Relaxed structures from a DFT study of these cases:
- bis(cyclopentadienyl)cobalt adsorbed on a full inhibitor layer of acetylacetone (enol) (bound by Hacac → C5H7O2* + ½ H2; 2.7 per nm²) on bare Cu(111)
- the reaction CoCp2 → Co(C5H5)* + C5H5* (CoCp2 = bis(cyclopentadienyl)cobalt) at a full inhibitor layer of acetylacetone (enol) (bound by Hacac → C5H7O2* + ½ H2; 2.7 per nm²) on bare Cu(111)
- the reaction CoCp2 → C10H9Co* + H* (by C-H scission; CoCp2 = bis(cyclopentadienyl)cobalt) at a full inhibitor layer of acetylacetone (enol) (bound by Hacac → C5H7O2* + ½ H2; 2.7 per nm²) on bare Cu(111)
- bis(cyclopentadienyl)cobalt adsorbed on a full inhibitor layer of acetylacetone (enol) (bound by Hacac → C5H7O2* + ½ H2; 2.7 per nm²), less one molecule per cell, on bare Cu(111)
- the reaction CoCp2 → C10H9Co* + H* (by C-H scission; CoCp2 = bis(cyclopentadienyl)cobalt) at a full inhibitor layer of acetylacetone (enol) (bound by Hacac → C5H7O2* + ½ H2; 2.7 per nm²), less one molecule per cell, on bare Cu(111)
- the reaction CoCp2 → Co(C5H5)* + C5H5* (CoCp2 = bis(cyclopentadienyl)cobalt) at a full inhibitor layer of acetylacetone (enol) (bound by Hacac → C5H7O2* + ½ H2; 2.7 per nm²), less one molecule per cell, on bare Cu(111)

They can include metastable forms and reference structures, such as a clean host or a free molecule. Learned potentials proposed many of the starting structures, and made any amorphous part.

A slab (C30CoCu108H38O8, net moment 0.8 μB), relaxed in r2SCAN+rVV10 with the first 54 atoms held:
185
Lattice="13.0813 0 0 -6.5407 11.3288 0 0 0 27.5" pbc="T T F"
Cu 2.907 0 6
Cu 7.267 0 6
Cu 11.628 0 6
Cu 0.727 1.259 6
Cu 5.087 1.259 6
Cu 9.448 1.259 6
Cu -1.454 2.518 6
Cu 2.907 2.518 6
Cu 7.267 2.518 6
Cu 0.727 3.776 6
Cu 5.087 3.776 6
Cu 9.448 3.776 6
Cu -1.454 5.035 6
Cu 2.907 5.035 6
Cu 7.267 5.035 6
Cu -3.634 6.294 6
Cu 0.727 6.294 6
Cu 5.087 6.294 6
Cu -1.454 7.553 6
Cu 2.907 7.553 6
Cu 7.267 7.553 6
Cu -3.634 8.811 6
Cu 0.727 8.811 6
Cu 5.087 8.811 6
Cu -5.814 10.07 6
Cu -1.453 10.07 6
Cu 2.907 10.07 6
Cu 1.454 0 8.055
Cu 5.814 0 8.055
Cu 10.174 0 8.055
Cu -0.727 1.259 8.055
Cu 3.634 1.259 8.055
Cu 7.994 1.259 8.055
Cu 1.454 2.518 8.055
Cu 5.814 2.518 8.055
Cu 10.174 2.518 8.055
Cu -0.727 3.776 8.055
Cu 3.634 3.776 8.055
Cu 7.994 3.776 8.055
Cu -2.907 5.035 8.055
Cu 1.454 5.035 8.055
Cu 5.814 5.035 8.055
Cu -0.727 6.294 8.055
Cu 3.634 6.294 8.055
Cu 7.994 6.294 8.055
Cu -2.907 7.553 8.055
Cu 1.454 7.553 8.055
Cu 5.814 7.553 8.055
Cu -5.087 8.811 8.055
Cu -0.727 8.811 8.055
Cu 3.634 8.811 8.055
Cu -2.907 10.07 8.055
Cu 1.454 10.07 8.055
Cu 5.814 10.07 8.055
Cu 8.727 0.007 10.089
Cu 2.177 1.235 10.094
Cu 6.521 1.25 10.089
Cu 10.894 1.256 10.088
Cu -0.016 2.506 10.082
Cu 4.357 2.503 10.091
Cu 8.721 2.506 10.1
Cu 2.179 3.785 10.102
Cu 6.532 3.765 10.083
Cu 10.899 3.771 10.113
Cu -0.022 5.034 10.122
Cu 4.326 5.021 10.114
Cu 8.723 5.039 10.147
Cu 2.177 6.267 10.125
Cu 6.537 6.293 10.103
Cu -0.004 7.537 10.118
Cu 4.342 7.535 10.083
Cu -2.192 8.791 10.07
Cu 2.174 8.79 10.086
Cu 6.547 8.792 10.089
Cu 0.013 10.043 10.082
Cu -4.358 10.054 10.129
Cu 4.358 10.059 10.056
Cu -2.215 11.323 10.108
Cu 6.546 11.298 10.091
Cu -2.209 6.268 10.167
Cu 8.716 7.525 10.161
Cu -1.419 10.094 12.048
Cu 0.706 1.245 12.096
Cu 5.062 1.244 12.14
Cu -1.411 2.468 12.123
Cu 2.888 2.5 12.081
Cu 7.257 2.511 12.104
Cu 0.734 3.72 12.093
Cu 5.059 3.763 12.105
Cu 9.417 3.76 12.112
Cu 7.195 5.005 12.117
Cu 0.719 6.237 12.135
Cu 5.048 6.27 12.112
Cu 2.936 7.543 12.119
Cu -1.395 7.575 12.1
Cu 5.025 8.801 12.073
Cu -3.603 8.853 12.112
Cu 2.925 10.083 12.082
Cu 7.225 10.071 12.131
Cu 0.739 11.326 12.083
Cu 5.091 11.281 12.087
Cu 2.87 0.014 12.235
Cu 9.446 1.206 12.16
Cu -1.441 4.984 12.197
Cu 7.17 7.504 12.168
Cu 0.741 8.861 12.163
Cu 2.895 5.009 12.293
Cu 9.358 6.217 12.328
O -2.743 7.651 13.636
O 10.306 2.465 13.751
O 1.454 7.619 13.753
O 7.575 8.743 13.766
O -1.342 5.046 14.178
O -3.999 11.059 14.249
O 8.618 5.541 14.325
O 2.584 4.915 14.358
H 2.469 9.9 14.531
H 4.711 0.241 14.566
H 7.425 0.356 14.573
C 5.318 1.131 14.56
C 6.754 1.202 14.621
C 4.822 2.455 14.713
C 7.14 2.576 14.696
H 3.786 2.753 14.749
H -0.974 9.086 14.67
H 8.143 2.966 14.758
C 5.943 3.339 14.822
H 5.138 8.119 14.814
H 10.872 0.155 14.862
C 10.771 2.271 14.947
H 5.889 4.414 14.909
C -2.661 7.815 14.914
C 2.037 7.862 14.883
C 7.048 9.028 14.904
H 1.463 1.984 15.166
C -4.849 11.205 15.176
C -1.18 4.505 15.296
H 6.42 7.039 15.314
C 2.03 9.288 15.334
C 2.757 5.516 15.449
C 6.044 8.057 15.434
C -1.769 8.912 15.401
C 10.48 0.926 15.537
C 8.895 5.94 15.486
H 1.002 9.634 15.466
H -2.366 9.826 15.475
H 9.398 0.779 15.596
C -5.769 10.217 15.582
C -1.591 3.201 15.676
C 2.629 6.904 15.687
C -3.365 7.042 15.814
C 1.697 1.197 15.896
H -0.138 6.259 15.945
H 2.702 1.394 16.278
H 2.592 9.441 16.255
Co 6.013 1.946 16.367
C -0.483 5.316 16.362
H -1.345 8.689 16.382
H 10.917 0.798 16.528
H 7.303 4.887 16.483
H 5.778 8.248 16.474
H 6.736 10.412 16.477
H 2.632 3.72 16.599
H 4.222 4.457 16.61
C 3.151 4.676 16.643
C 8.347 5.148 16.649
H 0.974 1.244 16.711
H -1.305 2.897 16.677
H 8.903 4.207 16.71
H 2.966 7.249 16.657
H 0.368 4.763 16.764
H -3.229 7.266 16.864
H -1.167 5.51 17.192
H 2.932 5.173 17.588
H 8.45 5.676 17.596
H 0.803 11.135 17.606
H -1.89 11.185 17.738
C 6.737 0.675 17.817
C 5.31 0.697 17.897
C 4.917 2.033 18.145
C 7.226 1.988 18.081
H 8.262 2.289 18.088
H 3.904 2.392 18.236
C 6.102 2.835 18.246
H 6.128 3.898 18.432

A slab (C30CoCu108H38O8, net moment 0.8 μB), relaxed in r2SCAN+rVV10 with the first 54 atoms held:
185
Lattice="13.0813 0 0 -6.5407 11.3288 0 0 0 27.5" pbc="T T F"
Cu 2.907 0 6
Cu 7.267 0 6
Cu 11.628 0 6
Cu 0.727 1.259 6
Cu 5.087 1.259 6
Cu 9.448 1.259 6
Cu -1.454 2.518 6
Cu 2.907 2.518 6
Cu 7.267 2.518 6
Cu 0.727 3.776 6
Cu 5.087 3.776 6
Cu 9.448 3.776 6
Cu -1.454 5.035 6
Cu 2.907 5.035 6
Cu 7.267 5.035 6
Cu -3.634 6.294 6
Cu 0.727 6.294 6
Cu 5.087 6.294 6
Cu -1.454 7.553 6
Cu 2.907 7.553 6
Cu 7.267 7.553 6
Cu -3.634 8.811 6
Cu 0.727 8.811 6
Cu 5.087 8.811 6
Cu -5.814 10.07 6
Cu -1.453 10.07 6
Cu 2.907 10.07 6
Cu 1.454 0 8.055
Cu 5.814 0 8.055
Cu 10.174 0 8.055
Cu -0.727 1.259 8.055
Cu 3.634 1.259 8.055
Cu 7.994 1.259 8.055
Cu 1.454 2.518 8.055
Cu 5.814 2.518 8.055
Cu 10.174 2.518 8.055
Cu -0.727 3.776 8.055
Cu 3.634 3.776 8.055
Cu 7.994 3.776 8.055
Cu -2.907 5.035 8.055
Cu 1.454 5.035 8.055
Cu 5.814 5.035 8.055
Cu -0.727 6.294 8.055
Cu 3.634 6.294 8.055
Cu 7.994 6.294 8.055
Cu -2.907 7.553 8.055
Cu 1.454 7.553 8.055
Cu 5.814 7.553 8.055
Cu -5.087 8.811 8.055
Cu -0.727 8.811 8.055
Cu 3.634 8.811 8.055
Cu -2.907 10.07 8.055
Cu 1.454 10.07 8.055
Cu 5.814 10.07 8.055
Cu 8.721 0.008 10.091
Cu 2.15 1.249 10.116
Cu 6.537 1.247 10.064
Cu 10.879 1.232 10.115
Cu 0.007 2.492 10.093
Cu 4.354 2.495 10.085
Cu 8.73 2.514 10.121
Cu 2.189 3.784 10.114
Cu 6.539 3.791 10.103
Cu 10.885 3.768 10.092
Cu -0.022 5.027 10.11
Cu 4.33 5.025 10.106
Cu -2.201 6.272 10.095
Cu 2.178 6.27 10.127
Cu 6.542 6.268 10.111
Cu 0.012 7.535 10.09
Cu 8.709 7.542 10.091
Cu 4.35 7.554 10.117
Cu -2.203 8.799 10.081
Cu 2.168 8.788 10.091
Cu 6.535 8.799 10.103
Cu -4.371 10.048 10.109
Cu 0 10.036 10.09
Cu 4.369 10.053 10.094
Cu -2.184 11.325 10.074
Cu 6.535 11.327 10.119
Cu 8.706 5.011 10.16
Cu -1.434 2.484 12.046
Cu 11.581 0.01 12.133
Cu 5.105 1.231 12.11
Cu 2.914 2.492 12.108
Cu 7.225 2.493 12.06
Cu 5.064 3.748 12.089
Cu 0.731 3.756 12.086
Cu 0.693 6.238 12.133
Cu 5.066 6.264 12.099
Cu 9.444 6.296 12.106
Cu 2.924 7.545 12.135
Cu 7.221 7.508 12.1
Cu -1.46 7.558 12.058
Cu -5.763 10.067 12.106
Cu -1.463 10.055 12.094
Cu 2.882 10.065 12.074
Cu -3.617 11.317 12.102
Cu 0.711 11.305 12.076
Cu 9.417 1.217 12.219
Cu 9.434 3.72 12.195
Cu -1.439 5.037 12.15
Cu -3.611 8.826 12.171
Cu 0.688 8.841 12.161
Cu 5.058 8.754 12.164
Cu 0.735 1.249 12.255
Cu 2.908 5.011 12.278
Cu 7.24 4.993 12.265
O 1.358 7.605 13.721
O 5.892 9.983 13.667
O -2.478 4.422 13.836
O 8.719 7.527 13.752
O 9.16 2.01 14.119
O 0.422 1.304 14.28
O 7.278 5.039 14.323
O 2.906 5.22 14.344
H 6.931 1.244 14.676
C 5.85 1.287 14.718
H -1.309 10.472 14.713
C 4.955 0.184 14.756
H 6.271 7.676 14.826
H -2.209 8.471 14.794
H 2.721 0.093 14.917
C 3.619 0.691 14.878
C 3.686 2.109 14.913
C 5.066 2.473 14.879
H 5.464 3.476 14.893
H 0.009 4.803 14.923
C 6.139 9.795 14.927
H 1.078 9.896 14.856
H 2.856 2.795 14.984
C -1.982 4.065 14.962
C -3.972 7.336 14.969
C 1.568 7.832 14.973
C 9.882 1.898 15.159
H 3.507 11.115 15.221
C 0.387 0.804 15.43
C 7.895 5.181 15.409
C 3.061 5.865 15.41
H -1.194 6.002 15.366
H 4.714 8.287 15.355
C -0.908 4.957 15.51
C -3.039 8.374 15.506
C 5.796 8.44 15.452
C 0.908 9.052 15.534
H -3.549 9.341 15.529
C 10.748 2.894 15.637
H -0.171 8.88 15.568
C 8.744 6.258 15.758
C 2.372 7.046 15.781
C 6.631 10.784 15.763
C 9.771 0.597 15.906
H 5.073 5.473 15.899
H 7.658 3.146 16.012
H 8.726 0.431 16.184
H 0.668 2.749 16.281
C 4.097 5.356 16.381
Co 4.741 1.238 16.513
C 7.658 4.134 16.47
H -2.661 8.136 16.5
H 6.094 8.301 16.491
H 1.26 9.297 16.536
C 0.747 1.707 16.586
H 11.256 2.699 16.572
H 3.955 4.291 16.573
H -0.693 4.766 16.561
H 10.403 0.55 16.792
H 9.175 6.226 16.75
H 2.533 7.403 16.79
H 6.724 10.52 16.81
H 1.784 1.512 16.87
H 6.665 4.292 16.897
H 8.395 4.172 17.27
H 4.101 5.905 17.322
H 0.122 1.52 17.462
H -0.966 10.205 17.788
H 7.177 1.039 17.972
C -1.28 11.218 17.988
C 6.104 1.024 18.085
H -3.508 11.019 18.131
C 3.906 0.324 18.168
C 5.268 2.163 18.294
C 3.917 1.724 18.393
H 5.606 3.182 18.397
H 3.059 2.356 18.559

A slab (C30CoCu108H38O8, net moment 0.4 μB), relaxed in r2SCAN+rVV10 with the first 54 atoms held:
185
Lattice="13.0813 0 0 -6.5407 11.3288 0 0 0 27.5" pbc="T T F"
Cu 2.907 0 6
Cu 7.267 0 6
Cu 11.628 0 6
Cu 0.727 1.259 6
Cu 5.087 1.259 6
Cu 9.448 1.259 6
Cu -1.454 2.518 6
Cu 2.907 2.518 6
Cu 7.267 2.518 6
Cu 0.727 3.776 6
Cu 5.087 3.776 6
Cu 9.448 3.776 6
Cu -1.454 5.035 6
Cu 2.907 5.035 6
Cu 7.267 5.035 6
Cu -3.634 6.294 6
Cu 0.727 6.294 6
Cu 5.087 6.294 6
Cu -1.454 7.553 6
Cu 2.907 7.553 6
Cu 7.267 7.553 6
Cu -3.634 8.811 6
Cu 0.727 8.811 6
Cu 5.087 8.811 6
Cu -5.814 10.07 6
Cu -1.453 10.07 6
Cu 2.907 10.07 6
Cu 1.454 0 8.055
Cu 5.814 0 8.055
Cu 10.174 0 8.055
Cu -0.727 1.259 8.055
Cu 3.634 1.259 8.055
Cu 7.994 1.259 8.055
Cu 1.454 2.518 8.055
Cu 5.814 2.518 8.055
Cu 10.174 2.518 8.055
Cu -0.727 3.776 8.055
Cu 3.634 3.776 8.055
Cu 7.994 3.776 8.055
Cu -2.907 5.035 8.055
Cu 1.454 5.035 8.055
Cu 5.814 5.035 8.055
Cu -0.727 6.294 8.055
Cu 3.634 6.294 8.055
Cu 7.994 6.294 8.055
Cu -2.907 7.553 8.055
Cu 1.454 7.553 8.055
Cu 5.814 7.553 8.055
Cu -5.087 8.811 8.055
Cu -0.727 8.811 8.055
Cu 3.634 8.811 8.055
Cu -2.907 10.07 8.055
Cu 1.454 10.07 8.055
Cu 5.814 10.07 8.055
Cu 2.18 1.235 10.091
Cu 6.532 1.22 10.111
Cu 10.887 1.252 10.085
Cu -0.011 2.506 10.08
Cu 4.355 2.511 10.076
Cu 8.716 2.502 10.094
Cu 2.175 3.791 10.103
Cu 6.529 3.754 10.082
Cu 10.903 3.769 10.107
Cu -0.023 5.034 10.121
Cu 4.323 5.029 10.111
Cu 8.721 5.041 10.138
Cu 2.175 6.269 10.125
Cu 6.535 6.296 10.097
Cu -0.002 7.547 10.118
Cu 4.343 7.539 10.081
Cu -2.185 8.794 10.074
Cu 2.171 8.796 10.089
Cu 6.55 8.792 10.085
Cu -4.355 10.051 10.124
Cu 0.028 10.072 10.083
Cu 4.356 10.065 10.051
Cu -2.206 11.315 10.105
Cu 6.549 11.3 10.09
Cu 8.686 0.003 10.16
Cu -2.209 6.265 10.169
Cu 8.718 7.525 10.16
Cu -1.41 10.087 12.049
Cu 0.716 1.243 12.098
Cu 5.031 1.289 12.079
Cu -1.396 2.469 12.11
Cu 2.874 2.508 12.082
Cu 7.248 2.511 12.092
Cu 0.734 3.725 12.095
Cu 5.039 3.796 12.099
Cu 9.421 3.773 12.086
Cu 7.193 5.008 12.101
Cu 0.721 6.238 12.129
Cu 5.044 6.276 12.112
Cu 2.94 7.544 12.107
Cu -1.394 7.551 12.1
Cu -3.602 8.847 12.118
Cu 5.04 8.8 12.064
Cu 2.956 10.08 12.081
Cu 7.232 10.07 12.124
Cu 5.106 11.284 12.084
Cu 2.874 0.01 12.213
Cu 9.471 1.209 12.156
Cu -1.438 4.983 12.206
Cu 7.172 7.497 12.161
Cu 0.757 8.874 12.161
Cu 2.889 5.006 12.321
Cu 9.361 6.223 12.335
Cu 7.302 0.041 12.54
H -0.096 9.982 13.108
O -2.693 7.668 13.649
O 10.296 2.502 13.7
O 1.58 7.549 13.737
O 7.588 8.709 13.752
C 6.699 1.32 13.964
O -1.328 5.035 14.198
O -3.906 10.93 14.231
H 4.614 0.463 14.299
C 5.275 1.322 14.303
O 8.624 5.584 14.314
C 7.136 2.639 14.404
H 8.16 2.984 14.443
O 2.563 4.852 14.429
H 3.013 9.7 14.482
H 10.995 0.188 14.814
C 4.862 2.614 14.774
H 5.124 8.175 14.786
C 10.721 2.274 14.906
C 6.02 3.427 14.852
C -2.58 7.79 14.931
C 2.167 7.816 14.862
C 7.068 9.006 14.891
H 3.855 2.911 15.016
H -1.695 9.725 15.006
H 1.368 9.8 15.046
H 1.65 1.913 15.067
H -0.561 8.385 15.056
H 6.064 4.455 15.178
C 2.305 9.261 15.204
C -4.753 11.13 15.15
H 9.37 0.675 15.279
C -1.197 4.477 15.311
H 6.358 7.039 15.264
C 10.429 0.905 15.425
C 6.025 8.069 15.406
C -1.532 8.729 15.426
C 2.74 5.46 15.513
C 8.908 5.965 15.479
C -5.707 10.182 15.571
C -1.657 3.183 15.674
C 2.667 6.857 15.724
C 1.821 1.142 15.831
C -3.335 7.05 15.82
Co 6.203 1.802 16.05
H -0.03 6.146 15.976
H 2.816 1.315 16.25
H 2.689 9.42 16.211
H 8.302 4.126 16.395
C -0.48 5.248 16.393
H 5.765 8.252 16.448
H 10.711 0.776 16.471
H -1.51 8.777 16.515
H 6.803 10.405 16.463
H 1.068 1.242 16.613
C 8.321 5.187 16.635
H -1.398 2.857 16.675
H 2.588 3.668 16.687
C 3.086 4.636 16.74
H 3.008 7.214 16.689
H 4.164 4.449 16.771
H 7.288 5.509 16.804
H 0.293 4.63 16.855
H -3.178 7.24 16.873
H 0.838 10.719 16.904
H -1.186 5.528 17.18
H -1.81 11.066 17.234
C 6.899 0.285 17.265
C 5.498 0.467 17.442
H 8.601 1.719 17.512
C 7.544 1.516 17.584
H 8.877 5.347 17.559
H 2.805 5.145 17.661
C 5.28 1.801 17.9
C 6.542 2.449 17.986
H 4.32 2.251 18.106
H 6.711 3.475 18.275

A slab (C30CoCu108H38O8, net moment 0.4 μB), relaxed in r2SCAN+rVV10 with the first 54 atoms held:
185
Lattice="13.0813 0 0 -6.5407 11.3288 0 0 0 27.5" pbc="T T F"
Cu 2.907 0 6
Cu 7.267 0 6
Cu 11.628 0 6
Cu 0.727 1.259 6
Cu 5.087 1.259 6
Cu 9.448 1.259 6
Cu -1.454 2.518 6
Cu 2.907 2.518 6
Cu 7.267 2.518 6
Cu 0.727 3.776 6
Cu 5.087 3.776 6
Cu 9.448 3.776 6
Cu -1.454 5.035 6
Cu 2.907 5.035 6
Cu 7.267 5.035 6
Cu -3.634 6.294 6
Cu 0.727 6.294 6
Cu 5.087 6.294 6
Cu -1.454 7.553 6
Cu 2.907 7.553 6
Cu 7.267 7.553 6
Cu -3.634 8.811 6
Cu 0.727 8.811 6
Cu 5.087 8.811 6
Cu -5.814 10.07 6
Cu -1.453 10.07 6
Cu 2.907 10.07 6
Cu 1.454 0 8.055
Cu 5.814 0 8.055
Cu 10.174 0 8.055
Cu -0.727 1.259 8.055
Cu 3.634 1.259 8.055
Cu 7.994 1.259 8.055
Cu 1.454 2.518 8.055
Cu 5.814 2.518 8.055
Cu 10.174 2.518 8.055
Cu -0.727 3.776 8.055
Cu 3.634 3.776 8.055
Cu 7.994 3.776 8.055
Cu -2.907 5.035 8.055
Cu 1.454 5.035 8.055
Cu 5.814 5.035 8.055
Cu -0.727 6.294 8.055
Cu 3.634 6.294 8.055
Cu 7.994 6.294 8.055
Cu -2.907 7.553 8.055
Cu 1.454 7.553 8.055
Cu 5.814 7.553 8.055
Cu -5.087 8.811 8.055
Cu -0.727 8.811 8.055
Cu 3.634 8.811 8.055
Cu -2.907 10.07 8.055
Cu 1.454 10.07 8.055
Cu 5.814 10.07 8.055
Cu 2.179 1.235 10.092
Cu 6.529 1.22 10.112
Cu 10.887 1.252 10.085
Cu -0.012 2.506 10.08
Cu 4.356 2.509 10.08
Cu 8.715 2.502 10.094
Cu 2.176 3.79 10.104
Cu 6.528 3.755 10.083
Cu 10.903 3.769 10.107
Cu -0.022 5.034 10.122
Cu 4.323 5.028 10.112
Cu 8.72 5.04 10.138
Cu 2.175 6.269 10.126
Cu 6.534 6.296 10.096
Cu -0.001 7.548 10.118
Cu 4.342 7.539 10.081
Cu -2.184 8.795 10.074
Cu 2.17 8.796 10.09
Cu 6.549 8.793 10.084
Cu -4.356 10.052 10.125
Cu 0.027 10.073 10.086
Cu 4.355 10.065 10.052
Cu -2.207 11.315 10.109
Cu 6.548 11.3 10.09
Cu 8.686 0.004 10.16
Cu -2.209 6.266 10.168
Cu 8.718 7.526 10.158
Cu 0.714 1.243 12.099
Cu 5.031 1.285 12.089
Cu -1.397 2.468 12.112
Cu 2.874 2.505 12.084
Cu 7.246 2.511 12.087
Cu 0.733 3.724 12.097
Cu 5.038 3.796 12.101
Cu 9.422 3.772 12.086
Cu 7.192 5.01 12.101
Cu 0.72 6.237 12.132
Cu 5.043 6.276 12.111
Cu 2.939 7.544 12.108
Cu -1.392 7.551 12.099
Cu -3.602 8.847 12.115
Cu 5.038 8.801 12.063
Cu -1.409 10.087 12.053
Cu 2.954 10.079 12.083
Cu 7.23 10.07 12.124
Cu 5.105 11.284 12.085
Cu 2.871 0.009 12.219
Cu 9.469 1.207 12.155
Cu -1.439 4.982 12.206
Cu 7.171 7.499 12.156
Cu 0.757 8.874 12.164
Cu 2.888 5.004 12.322
Cu 9.363 6.227 12.327
Cu 7.304 0.043 12.546
H -0.094 9.984 13.112
O -2.698 7.67 13.645
O 10.279 2.501 13.694
O 1.58 7.53 13.738
O 7.58 8.711 13.747
C 6.7 1.329 13.968
O -1.346 5.025 14.199
O -3.92 10.933 14.237
H 4.637 0.439 14.323
C 5.28 1.31 14.313
O 8.606 5.595 14.3
C 7.115 2.663 14.386
H 8.133 3.027 14.419
O 2.559 4.827 14.426
H 2.966 9.694 14.491
H 10.936 0.188 14.843
C 4.844 2.6 14.77
C 5.985 3.439 14.826
H 5.094 8.211 14.777
C 10.678 2.277 14.91
C -2.591 7.79 14.927
C 2.159 7.789 14.868
C 7.053 9.003 14.884
H 3.833 2.883 15.011
H -0.585 8.445 14.997
H 1.622 1.906 15.116
H 6.009 4.472 15.137
H -1.767 9.743 15.069
H 1.334 9.752 15.097
H 6.31 7.039 15.213
C 2.286 9.231 15.223
C -4.764 11.122 15.162
H 9.303 0.693 15.261
C -1.229 4.473 15.317
C 10.361 0.915 15.434
C 5.999 8.072 15.385
C -1.549 8.734 15.427
C 2.727 5.43 15.514
C 8.881 5.979 15.466
C -5.721 10.174 15.573
C -1.706 3.186 15.684
C 2.656 6.826 15.728
C -3.353 7.054 15.812
C 1.819 1.124 15.862
H -0.059 6.14 15.982
Co 6.215 1.842 16.054
H 2.69 9.383 16.225
H 2.826 1.295 16.254
H 8.184 4.164 16.367
C -0.513 5.245 16.399
H 5.75 8.234 16.434
H 10.612 0.794 16.488
H -1.482 8.727 16.515
H 6.786 10.391 16.465
C 8.267 5.219 16.619
H 1.088 1.208 16.667
H -1.464 2.866 16.691
H 2.557 3.637 16.683
C 3.062 4.601 16.74
H 2.989 7.18 16.696
H 4.139 4.405 16.775
H 7.257 5.598 16.808
H 0.256 4.626 16.866
H -3.203 7.246 16.866
H 1.101 10.91 16.962
H -1.221 5.529 17.182
C 7.066 0.425 17.304
H -1.571 10.976 17.284
C 5.653 0.46 17.474
H 8.605 2.032 17.53
H 8.844 5.335 17.537
C 7.573 1.722 17.6
H 2.78 5.11 17.661
C 5.291 1.77 17.907
C 6.476 2.55 17.985
H 4.289 2.117 18.107
H 6.533 3.592 18.257
